Relaxed structures from a DFT study of the Σ59 (7-13)[11-2] symmetric tilt grain boundary in fcc Al

They can include metastable forms and reference structures, such as a clean host or a free molecule. Learned potentials proposed many of the starting structures, and made any amorphous part.

One form of the boundary (Al52), relaxed in r2SCAN:
{"group": "P2_1/m", "cell": {"a": 4.892, "b": 28.004, "c": 6.316, "beta": 97.42}, "sites": [["Al", "2e", 0.0184, 0.25, 0.2129], ["Al", "2e", 0.2172, 0.75, 0.2373], ["Al", "4f", 0.0251, 0.6608, 0.0923], ["Al", "4f", 0.0673, 0.5851, 0.4053], ["Al", "4f", 0.1191, 0.5098, 0.7098], ["Al", "4f", 0.1666, 0.0649, 0.0136], ["Al", "4f", 0.2185, 0.1392, 0.312], ["Al", "4f", 0.2556, 0.6773, 0.5393], ["Al", "4f", 0.2661, 0.2051, 0.6195], ["Al", "4f", 0.3073, 0.6023, 0.8325], ["Al", "4f", 0.3553, 0.5272, 0.1371], ["Al", "4f", 0.4059, 0.047, 0.4406], ["Al", "4f", 0.4621, 0.1197, 0.752], ["Al", "4f", 0.4944, 0.2005, 0.0583]]}

One form of the boundary (Al110), relaxed in r2SCAN:
110
Lattice="4.8924 0 0 1.6308 12.5265 0 0 0 29.5779" pbc="T T T"
Al 3.685 4.901 0.139
Al 4.515 11.174 0.103
Al 2.055 1.312 0.647
Al 2.885 7.574 0.622
Al 2.065 10.223 1.143
Al 1.238 3.937 1.187
Al 5.328 6.608 1.65
Al 4.503 0.379 1.688
Al 4.509 9.27 2.164
Al 3.673 2.988 2.257
Al 2.868 5.626 2.731
Al 3.694 11.96 2.689
Al 2.061 8.301 3.223
Al 1.238 2.04 3.325
Al 6.129 11.01 3.716
Al 5.318 4.681 3.769
Al 4.529 7.318 4.176
Al 3.671 1.102 4.405
Al 3.672 10.072 4.703
Al 2.896 3.711 4.937
Al 2.029 6.337 5.317
Al 1.217 0.107 5.356
Al 1.232 9.155 5.757
Al 0.492 2.86 5.955
Al 4.457 5.433 6.406
Al 5.195 11.647 6.404
Al 3.655 8.156 6.523
Al 0.305 0.891 7.738
Al 2.006 4.56 7.764
Al 1.172 7.306 7.768
Al 2.768 10.681 7.77
Al 2.8 1.936 8.507
Al 3.629 8.189 9.017
Al 4.422 5.469 9.135
Al 5.201 11.694 9.12
Al 5.268 2.899 9.591
Al 1.199 9.183 9.775
Al 1.191 0.158 10.164
Al 1.989 6.378 10.225
Al 2.813 3.779 10.646
Al 3.632 10.131 10.81
Al 3.631 1.141 11.17
Al 4.49 7.36 11.366
Al 5.256 4.722 11.764
Al 6.083 11.054 11.813
Al 1.179 2.086 12.227
Al 2.022 8.354 12.315
Al 2.817 5.687 12.828
Al 3.642 12.006 12.841
Al 3.621 3.037 13.289
Al 4.463 9.323 13.365
Al 4.457 0.415 13.86
Al 5.28 6.658 13.895
Al 1.183 3.985 14.35
Al 2.019 10.269 14.399
Al 2.008 1.353 14.891
Al 2.838 7.625 14.928
Al 3.638 4.953 15.411
Al 4.468 11.215 15.436
Al 4.458 2.303 15.932
Al 5.286 8.589 15.975
Al 1.195 5.919 16.439
Al 2.02 12.148 16.477
Al 2.014 3.256 16.953
Al 2.85 9.539 17.046
Al 2.829 0.566 17.478
Al 3.655 6.901 17.52
Al 4.462 4.226 18.012
Al 5.285 10.486 18.114
Al 0.394 1.516 18.505
Al 1.205 7.845 18.558
Al 1.994 5.208 18.965
Al 2.852 11.425 19.194
Al 2.851 2.455 19.492
Al 3.627 8.816 19.726
Al 4.494 6.19 20.106
Al 5.306 12.42 20.145
Al 5.291 3.372 20.546
Al 6.031 9.666 20.744
Al 1.329 0.879 21.193
Al 2.066 7.093 21.195
Al 2.868 4.371 21.312
Al 6.218 11.635 22.527
Al 3.755 1.845 22.559
Al 5.351 5.22 22.557
Al 4.517 7.967 22.553
Al 3.723 10.591 23.295
Al 2.894 4.338 23.806
Al 1.322 0.832 23.909
Al 2.102 7.057 23.924
Al 1.255 9.628 24.38
Al 5.325 3.343 24.564
Al 4.534 6.149 25.014
Al 5.332 12.369 24.953
Al 3.711 8.748 25.435
Al 2.891 2.396 25.599
Al 2.892 11.386 25.959
Al 2.033 5.166 26.155
Al 0.44 1.472 26.602
Al 1.267 7.804 26.553
Al 5.344 10.44 27.016
Al 4.501 4.172 27.104
Al 2.881 0.521 27.63
Al 3.706 6.84 27.616
Al 2.902 9.489 28.078
Al 2.061 3.203 28.154
Al 2.066 12.111 28.649
Al 1.243 5.868 28.683
Al 5.34 8.542 29.139
Al 4.505 2.258 29.188

One form of the boundary (Al106), relaxed in r2SCAN:
106
Lattice="9.7849 0 0 0.8154 6.2633 0 0 0 28.4071" pbc="T T T"
Al 2.437 4.452 0.415
Al 7.34 4.45 0.378
Al 0.817 0.852 0.904
Al 5.713 0.853 0.886
Al 4.884 3.516 1.443
Al 9.787 3.503 1.443
Al 8.963 6.166 1.949
Al 4.056 6.167 1.968
Al 7.357 2.534 2.447
Al 2.441 2.535 2.523
Al 1.613 5.202 3.02
Al 6.525 5.217 2.984
Al 4.903 1.585 3.454
Al 9.798 1.566 3.505
Al 4.081 4.278 4.073
Al 8.964 4.299 4.052
Al 7.345 0.608 4.62
Al 2.357 0.532 4.664
Al 6.557 3.292 4.981
Al 1.617 3.36 5.118
Al 5.745 6.029 5.587
Al 10.488 5.9 5.798
Al 3.972 2.282 5.922
Al 8.96 2.393 5.957
Al 6.525 1.448 7.231
Al 1.563 1.475 7.231
Al 5.474 4.034 7.231
Al 2.901 4.877 7.231
Al 8.144 4.944 7.231
Al 3.972 2.282 8.54
Al 8.96 2.393 8.506
Al 10.488 5.9 8.664
Al 5.745 6.029 8.875
Al 1.617 3.36 9.344
Al 6.557 3.292 9.482
Al 2.357 0.532 9.798
Al 7.345 0.608 9.842
Al 4.081 4.278 10.389
Al 8.964 4.299 10.41
Al 4.903 1.585 11.008
Al 9.798 1.566 10.958
Al 1.613 5.202 11.442
Al 6.525 5.217 11.479
Al 2.441 2.535 11.939
Al 7.357 2.534 12.015
Al 4.056 6.167 12.494
Al 8.963 6.166 12.513
Al 4.884 3.516 13.019
Al 9.787 3.503 13.019
Al 0.817 0.852 13.559
Al 5.713 0.853 13.576
Al 2.437 4.452 14.047
Al 7.34 4.45 14.085
Al 3.26 1.813 14.581
Al 8.164 1.811 14.619
Al 4.887 5.41 15.09
Al 9.784 5.411 15.107
Al 5.716 2.747 15.646
Al 0.813 2.76 15.646
Al 1.637 0.097 16.153
Al 6.544 0.096 16.172
Al 3.243 3.73 16.65
Al 8.159 3.728 16.727
Al 4.075 1.046 17.187
Al 8.987 1.062 17.224
Al 0.803 4.698 17.708
Al 5.697 4.679 17.657
Al 1.636 1.965 18.256
Al 6.519 1.985 18.277
Al 3.255 5.655 18.823
Al 8.243 5.731 18.868
Al 4.044 2.972 19.184
Al 8.983 2.903 19.321
Al 4.856 0.234 19.79
Al 0.112 0.364 20.001
Al 6.629 3.982 20.126
Al 1.64 3.871 20.16
Al 2.456 1.319 21.435
Al 7.699 1.387 21.435
Al 5.126 2.229 21.435
Al 4.075 4.815 21.435
Al 9.037 4.788 21.435
Al 1.64 3.871 22.709
Al 6.629 3.982 22.744
Al 0.112 0.364 22.868
Al 4.856 0.234 23.079
Al 8.983 2.903 23.548
Al 4.044 2.972 23.685
Al 3.255 5.655 24.046
Al 8.243 5.731 24.002
Al 1.636 1.965 24.614
Al 6.519 1.985 24.592
Al 0.803 4.698 25.161
Al 5.697 4.679 25.212
Al 8.987 1.062 25.646
Al 4.075 1.046 25.682
Al 8.159 3.728 26.142
Al 3.243 3.73 26.219
Al 1.637 0.097 26.716
Al 6.544 0.096 26.698
Al 5.716 2.747 27.223
Al 0.813 2.76 27.223
Al 4.887 5.41 27.779
Al 9.784 5.411 27.762
Al 3.26 1.813 28.288
Al 8.164 1.811 28.25

One form of the boundary (Al54), relaxed in r2SCAN:
{"group": "P2_1", "cell": {"a": 4.892, "b": 28.999, "c": 6.316, "beta": 97.42}, "sites": [["Al", "2a", 0.0063, 0.2409, 0.3145], ["Al", "2a", 0.0169, 0.8603, 0.4178], ["Al", "2a", 0.0351, 0.4329, 0.8934], ["Al", "2a", 0.0519, 0.1673, 0.612], ["Al", "2a", 0.0892, 0.5045, 0.1997], ["Al", "2a", 0.0982, 0.0939, 0.9198], ["Al", "2a", 0.1357, 0.5768, 0.5038], ["Al", "2a", 0.1491, 0.0223, 0.2247], ["Al", "2a", 0.1901, 0.6487, 0.8067], ["Al", "2a", 0.1979, 0.9504, 0.5313], ["Al", "2a", 0.212, 0.2634, 0.7319], ["Al", "2a", 0.2279, 0.3438, 0.0104], ["Al", "2a", 0.2376, 0.7175, 0.1183], ["Al", "2a", 0.2478, 0.876, 0.8321], ["Al", "2a", 0.2747, 0.8093, 0.1509], ["Al", "2a", 0.276, 0.4141, 0.3167], ["Al", "2a", 0.2792, 0.1832, 0.0347], ["Al", "2a", 0.3254, 0.4868, 0.6224], ["Al", "2a", 0.3377, 0.1128, 0.3439], ["Al", "2a", 0.3762, 0.5583, 0.9265], ["Al", "2a", 0.3869, 0.0404, 0.6474], ["Al", "2a", 0.426, 0.6294, 0.2334], ["Al", "2a", 0.4358, 0.9684, 0.9506], ["Al", "2a", 0.4458, 0.3252, 0.4541], ["Al", "2a", 0.4741, 0.7031, 0.5289], ["Al", "2a", 0.487, 0.2658, 0.1516], ["Al", "2a", 0.4898, 0.8984, 0.2552]]}

One form of the boundary (Al52), relaxed in r2SCAN:
{"group": "P2_1", "cell": {"a": 4.892, "b": 27.977, "c": 6.316, "beta": 97.42}, "sites": [["Al", "2a", 0.0207, 0.5472, 0.292], ["Al", "2a", 0.0284, 0.9727, 0.0124], ["Al", "2a", 0.0667, 0.623, 0.5999], ["Al", "2a", 0.0814, 0.8983, 0.3181], ["Al", "2a", 0.0941, 0.2228, 0.5196], ["Al", "2a", 0.111, 0.306, 0.7991], ["Al", "2a", 0.1122, 0.6995, 0.8981], ["Al", "2a", 0.1326, 0.8229, 0.6292], ["Al", "2a", 0.1593, 0.3791, 0.1056], ["Al", "2a", 0.1602, 0.1395, 0.8229], ["Al", "2a", 0.2086, 0.4544, 0.4111], ["Al", "2a", 0.2176, 0.0663, 0.1324], ["Al", "2a", 0.2566, 0.5289, 0.7154], ["Al", "2a", 0.2669, 0.9911, 0.4356], ["Al", "2a", 0.3093, 0.6038, 0.0183], ["Al", "2a", 0.3145, 0.9167, 0.7423], ["Al", "2a", 0.3308, 0.2867, 0.2424], ["Al", "2a", 0.3558, 0.6751, 0.3299], ["Al", "2a", 0.3639, 0.8395, 0.043], ["Al", "2a", 0.3687, 0.2251, 0.9393], ["Al", "2a", 0.3912, 0.7702, 0.3618], ["Al", "2a", 0.3939, 0.3624, 0.5333], ["Al", "2a", 0.4072, 0.1603, 0.2594], ["Al", "2a", 0.4473, 0.4352, 0.8377], ["Al", "2a", 0.4551, 0.0838, 0.5548], ["Al", "2a", 0.496, 0.5101, 0.1387]]}

One form of the boundary (Al106), relaxed in r2SCAN:
106
Lattice="4.8924 0 0 1.6308 12.5265 0 0 0 28.4222" pbc="T T T"
Al 3.183 0.914 0.14
Al 3.998 7.159 0.155
Al 2.367 3.566 0.682
Al 3.175 9.82 0.701
Al 1.541 6.213 1.206
Al 2.347 12.492 1.21
Al 4.815 2.615 1.745
Al 5.63 8.837 1.718
Al 4.796 11.533 2.236
Al 3.994 5.26 2.272
Al 2.384 1.658 2.719
Al 3.171 7.852 2.751
Al 1.578 4.341 3.297
Al 2.346 10.608 3.296
Al 4.785 0.703 3.845
Al 5.559 6.843 3.91
Al 4.814 9.598 4.231
Al 4.047 3.423 4.376
Al 3.956 12.354 4.849
Al 3.103 5.914 5.081
Al 1.585 2.462 5.205
Al 2.292 8.604 5.182
Al 6.31 11.391 6.043
Al 4.055 1.559 6.477
Al 0.68 4.899 6.477
Al 4.844 7.689 6.493
Al 3.813 10.304 6.551
Al 1.698 2.394 7.757
Al 2.393 8.435 7.798
Al 3.193 5.789 7.894
Al 4.237 12.305 8.137
Al 4.172 3.329 8.621
Al 4.968 9.482 8.754
Al 0.116 0.593 9.098
Al 5.662 6.717 9.059
Al 2.525 10.504 9.616
Al 1.712 4.238 9.7
Al 3.322 7.746 10.233
Al 2.565 1.569 10.26
Al 4.132 5.152 10.723
Al 4.983 11.428 10.722
Al 4.982 2.498 11.231
Al 5.796 8.731 11.261
Al 1.687 6.108 11.778
Al 2.525 12.378 11.75
Al 2.524 3.461 12.301
Al 3.337 9.719 12.259
Al 3.354 0.801 12.828
Al 4.15 7.063 12.829
Al 4.966 4.405 13.32
Al 5.786 10.66 13.327
Al 0.902 1.757 13.85
Al 1.715 8.021 13.869
Al 2.525 5.368 14.366
Al 3.34 11.613 14.351
Al 3.349 2.707 14.912
Al 4.156 8.961 14.893
Al 4.176 0.034 15.422
Al 4.982 6.313 15.417
Al 0.894 3.689 15.929
Al 1.708 9.912 15.956
Al 1.727 0.993 16.448
Al 2.529 7.267 16.483
Al 4.139 10.868 16.93
Al 3.353 4.675 16.962
Al 4.178 1.919 17.508
Al 4.945 8.186 17.508
Al 0.964 5.683 18.122
Al 1.738 11.824 18.056
Al 1.71 2.929 18.442
Al 2.477 9.104 18.587
Al 2.567 0.173 19.06
Al 3.421 6.612 19.292
Al 4.231 3.922 19.393
Al 4.939 10.065 19.416
Al 0.214 1.135 20.254
Al 1.68 4.838 20.704
Al 5.843 7.628 20.688
Al 2.469 10.967 20.688
Al 2.71 2.223 20.762
Al 4.13 4.091 22.009
Al 4.825 10.133 21.969
Al 3.33 6.737 22.105
Al 2.286 0.222 22.348
Al 2.351 9.197 22.832
Al 1.555 3.044 22.965
Al 0.862 5.81 23.27
Al 6.407 11.934 23.309
Al 3.999 2.022 23.827
Al 4.811 8.288 23.911
Al 3.201 4.78 24.445
Al 3.958 10.957 24.472
Al 1.54 1.099 24.933
Al 2.391 7.374 24.935
Al 1.541 10.028 25.442
Al 0.728 3.796 25.472
Al 3.998 0.149 25.961
Al 4.836 6.418 25.989
Al 3.186 2.808 26.47
Al 3.999 9.065 26.513
Al 2.373 5.463 27.04
Al 3.169 11.725 27.039
Al 0.738 1.866 27.538
Al 1.558 8.121 27.531
Al 4.808 4.505 28.08
Al 5.622 10.769 28.061

The cleaved cell (Al52), relaxed in r2SCAN with forces of up to 0.12 eV/Å left:
52
Lattice="4.8924 0 0 0.8154 6.2633 0 0 0 41.004" pbc="T T F"
Al 1.663 2.253 7.213
Al 3.273 5.936 7.662
Al 4.111 3.266 8.015
Al 4.895 0.58 8.628
Al 1.632 4.252 9.147
Al 2.462 1.584 9.733
Al 4.073 5.159 10.215
Al 4.873 2.524 10.71
Al 1.591 6.159 11.261
Al 2.406 3.51 11.755
Al 3.23 0.848 12.285
Al 4.855 4.444 12.785
Al 0.783 1.816 13.315
Al 2.417 5.41 13.816
Al 3.248 2.763 14.354
Al 4.067 0.092 14.857
Al 0.793 3.73 15.406
Al 1.624 1.061 15.891
Al 3.227 4.714 16.366
Al 4.067 1.963 16.905
Al 0.844 5.693 17.497
Al 1.622 2.907 17.962
Al 2.511 0.378 18.601
Al 4.096 3.889 18.74
Al 4.958 1.349 20.038
Al 1.678 4.803 19.999
Al 4.09 3.91 21.254
Al 2.504 0.381 21.382
Al 1.623 2.904 22.022
Al 0.851 5.706 22.497
Al 4.073 1.983 23.084
Al 3.24 4.734 23.63
Al 1.638 1.076 24.098
Al 0.811 3.746 24.572
Al 4.08 0.115 25.128
Al 3.256 2.779 25.625
Al 2.432 5.428 26.165
Al 0.81 1.836 26.658
Al 4.882 4.477 27.186
Al 3.241 0.879 27.717
Al 2.425 3.519 28.234
Al 1.614 6.184 28.731
Al 4.87 2.588 29.257
Al 4.056 5.234 29.752
Al 2.438 1.605 30.305
Al 1.64 4.232 30.791
Al 4.922 0.666 31.273
Al 4.09 3.329 31.864
Al 3.276 5.925 32.376
Al 1.673 2.348 32.998
Al 0.844 5.017 33.336
Al 4.115 1.335 33.791
